Relaxed point defects in PbSr3Se4 (Pm-3m)

Each is one defect in a periodic cell, named by the atoms that it adds and removes. Nearby atoms may have rearranged, and its site needn't be the most stable one. Unless it was free, the lattice is the bulk crystal's, which may come from another functional.

One Se vacancy (Pb8Se31Sr24), relaxed in r2SCAN+rVV10:
63
Lattice="12.4345 0 0 0 12.4345 0 12.4345 12.4345 12.4345" pbc="T T T"
Pb 0.245 0 0
Pb 5.972 0 0
Se 9.326 0 0
Se 0.023 3.11 0
Sr 3.109 3.148 0
Se 6.194 3.11 0
Sr 9.326 3.065 0
Se 3.109 6.217 0
Pb 6.234 6.217 0
Se 9.326 6.217 0
Pb 12.418 6.217 0
Se 0.023 9.325 0
Sr 3.109 9.287 0
Se 6.194 9.325 0
Sr 9.326 9.369 0
Se 3.109 3.097 3.097
Sr 6.223 3.105 3.105
Se 9.326 3.111 3.111
Sr 12.429 3.105 3.105
Se 6.214 6.217 3.109
Sr 9.326 6.217 3.103
Se 12.438 6.217 3.109
Sr 15.543 6.217 3.115
Se 3.109 9.337 3.097
Sr 6.223 9.329 3.105
Se 9.326 9.323 3.111
Sr 12.429 9.329 3.105
Se 6.194 12.434 3.11
Sr 9.326 12.434 3.065
Se 12.457 12.434 3.11
Sr 15.543 12.434 3.148
Pb 6.225 6.217 6.217
Se 9.326 6.217 6.217
Pb 12.427 6.217 6.217
Se 15.543 6.217 6.217
Sr 9.326 9.331 6.217
Se 12.438 9.325 6.217
Sr 15.543 9.32 6.217
Se 18.648 9.325 6.217
Pb 6.234 12.434 6.217
Se 9.326 12.434 6.217
Pb 12.418 12.434 6.217
Se 15.543 12.434 6.217
Sr 9.326 15.538 6.217
Se 12.438 15.544 6.217
Sr 15.543 15.549 6.217
Se 18.648 15.544 6.217
Se 9.326 9.323 9.323
Sr 12.429 9.329 9.329
Se 15.543 9.337 9.337
Sr 18.657 9.329 9.329
Se 12.457 12.434 9.325
Sr 15.543 12.434 9.287
Se 18.629 12.434 9.325
Se 9.326 15.546 9.323
Sr 12.429 15.54 9.329
Se 15.543 15.532 9.337
Sr 18.657 15.54 9.329
Se 12.438 18.652 9.325
Sr 15.543 18.652 9.32
Se 18.648 18.652 9.325
Sr 21.76 18.652 9.331
Sr 21.76 12.434 9.369
